Relaxed structures: Ge/Si0.3125Ge0.6875 on Si0.3125Ge0.6875(110)

Each layer is strained to the substrate's lattice, and an alloy is one quasirandom cell.

Bulk Si0.3125Ge0.6875, strained in its (110) plane (22 Ge and 10 Si atoms), relaxed in r2SCAN+rVV10:
32
Lattice="7.8941 0 0 0 11.164 0 0 0 7.877" pbc="T T T"
Ge 1.943 4.217 0.988
Ge 5.953 4.21 0.994
Ge 3.955 5.601 0.991
Si 7.887 5.607 0.989
Si 1.97 9.797 1.016
Ge 5.924 9.775 0.989
Si 3.922 11.13 0.991
Si 0.025 11.151 1.014
Si 0.001 1.363 2.931
Ge 3.946 1.368 2.928
Ge 5.951 2.754 2.938
Ge 0.003 7.013 2.927
Si 1.97 8.399 2.919
Ge 1.943 2.779 2.972
Ge 3.944 7.035 2.953
Si 5.925 8.393 2.971
Si 1.969 4.181 4.918
Ge 5.925 4.175 4.915
Ge 0.027 5.583 4.918
Ge 3.92 5.577 4.913
Ge 1.965 9.747 4.894
Si 5.93 9.726 4.918
Ge 3.977 11.122 4.92
Ge 7.864 11.146 4.892
Ge 0.006 1.356 6.915
Ge 3.942 1.362 6.921
Ge 1.969 2.801 6.873
Ge 5.925 2.777 6.908
Ge 3.97 7.013 6.89
Ge 7.87 6.989 6.918
Ge 1.964 8.406 6.931
Si 5.929 8.399 6.875

A superlattice of the two layers (108 Ge and 20 Si atoms), relaxed in r2SCAN:
128
Lattice="7.8941 0 0 0 11.164 0 0 0 31.8268" pbc="T T T"
Ge 3.951 0.002 1.011
Ge 7.89 0 1.004
Ge 1.975 4.187 0.999
Ge 5.919 4.178 1.03
Ge 3.954 5.598 1.018
Ge 7.887 5.594 1.017
Ge 5.92 9.738 0.962
Ge 1.974 9.762 1.015
Ge 3.949 1.384 3.022
Ge 7.892 1.384 3.016
Ge 1.974 2.797 3.008
Ge 5.92 2.795 3.033
Ge -0.001 6.971 3.027
Ge 3.948 6.972 3.029
Ge 1.973 8.38 3.025
Ge 5.921 8.382 3.001
Ge 0.001 0.007 5.03
Ge 3.946 0.006 5.033
Ge 1.973 4.176 5.025
Ge 5.921 4.178 5.038
Ge 0 5.587 5.034
Ge 3.947 5.587 5.034
Ge 1.973 9.761 5.035
Ge 5.921 9.763 5.018
Ge 0 1.386 7.043
Ge 3.947 1.386 7.044
Ge 1.973 2.796 7.038
Ge 5.921 2.796 7.044
Ge 0 6.97 7.043
Ge 3.947 6.971 7.04
Ge 1.973 8.38 7.045
Ge 5.921 8.381 7.033
Ge 1.974 4.179 9.048
Ge 3.947 5.588 9.048
Ge 5.921 9.759 9.05
Ge 0 0.006 9.057
Ge 3.947 0.005 9.056
Ge 5.921 4.179 9.051
Ge 0 5.589 9.053
Ge 1.973 9.759 9.058
Ge 0 1.391 11.066
Ge 3.948 1.388 11.064
Ge 1.974 2.799 11.058
Ge 5.92 2.8 11.059
Ge -0.001 6.966 11.066
Ge 3.948 6.966 11.058
Ge 1.974 8.375 11.068
Ge 5.92 8.377 11.063
Ge 0.001 0.006 13.075
Ge 3.946 0.009 13.077
Ge 1.974 4.173 13.072
Ge 5.92 4.172 13.073
Ge 0.001 5.588 13.079
Ge 3.946 5.591 13.071
Ge 1.973 9.761 13.076
Ge 5.922 9.761 13.075
Ge 0.006 1.356 15.109
Ge 3.942 1.365 15.107
Ge 1.968 2.789 15.083
Ge 5.926 2.778 15.076
Ge 0.005 6.97 15.094
Ge 3.941 6.993 15.068
Ge 1.966 8.413 15.11
Ge 5.927 8.391 15.095
Ge 5.955 4.212 17.042
Si -0.001 5.603 17.049
Ge 1.941 4.209 17.067
Ge 3.949 5.591 17.052
Si 1.97 9.797 17.078
Ge 5.925 9.8 17.104
Si 3.919 11.135 17.056
Si 0.029 11.157 17.088
Si 0.003 1.366 19.001
Ge 3.944 1.373 18.992
Ge 5.953 2.756 18.993
Ge 0.003 7.015 18.986
Ge 3.943 7.036 19.011
Si 1.97 8.399 18.979
Ge 1.942 2.778 19.05
Si 5.925 8.392 19.054
Si 1.969 4.185 20.988
Ge 5.925 4.176 20.973
Ge 0.027 5.585 20.979
Ge 3.919 5.579 20.975
Ge 1.965 9.748 20.953
Si 5.93 9.724 20.995
Ge 3.979 11.122 20.982
Ge 7.862 11.145 20.957
Ge 1.969 2.803 22.939
Si 5.929 8.399 22.946
Ge 0.006 1.357 22.978
Ge 3.942 1.364 22.982
Ge 5.926 2.779 22.97
Ge 3.971 7.013 22.954
Ge 7.869 6.99 22.98
Ge 1.965 8.406 22.99
Ge 1.942 4.217 24.931
Ge 5.953 4.211 24.935
Ge 3.955 5.602 24.935
Si 7.887 5.608 24.927
Si 1.97 9.799 24.949
Ge 5.924 9.778 24.931
Si 3.922 11.132 24.926
Si 0.025 11.152 24.95
Si 0.002 1.359 26.866
Ge 3.945 1.368 26.862
Ge 1.941 2.777 26.914
Ge 5.953 2.75 26.878
Ge 0.004 7.02 26.86
Ge 3.943 7.042 26.895
Si 1.969 8.405 26.85
Si 5.925 8.396 26.907
Ge 5.926 4.183 28.848
Ge 0.027 5.584 28.847
Ge 3.92 5.574 28.85
Ge 1.965 9.748 28.827
Ge 7.862 11.146 28.827
Si 1.968 4.187 28.855
Si 5.928 9.725 28.853
Ge 3.978 11.12 28.852
Ge 0 1.388 30.826
Ge 3.947 1.385 30.831
Ge 1.974 2.81 30.809
Ge 5.92 2.798 30.85
Ge 3.975 6.99 30.84
Ge 7.865 6.99 30.842
Ge 1.971 8.373 30.839
Si 5.922 8.387 30.798
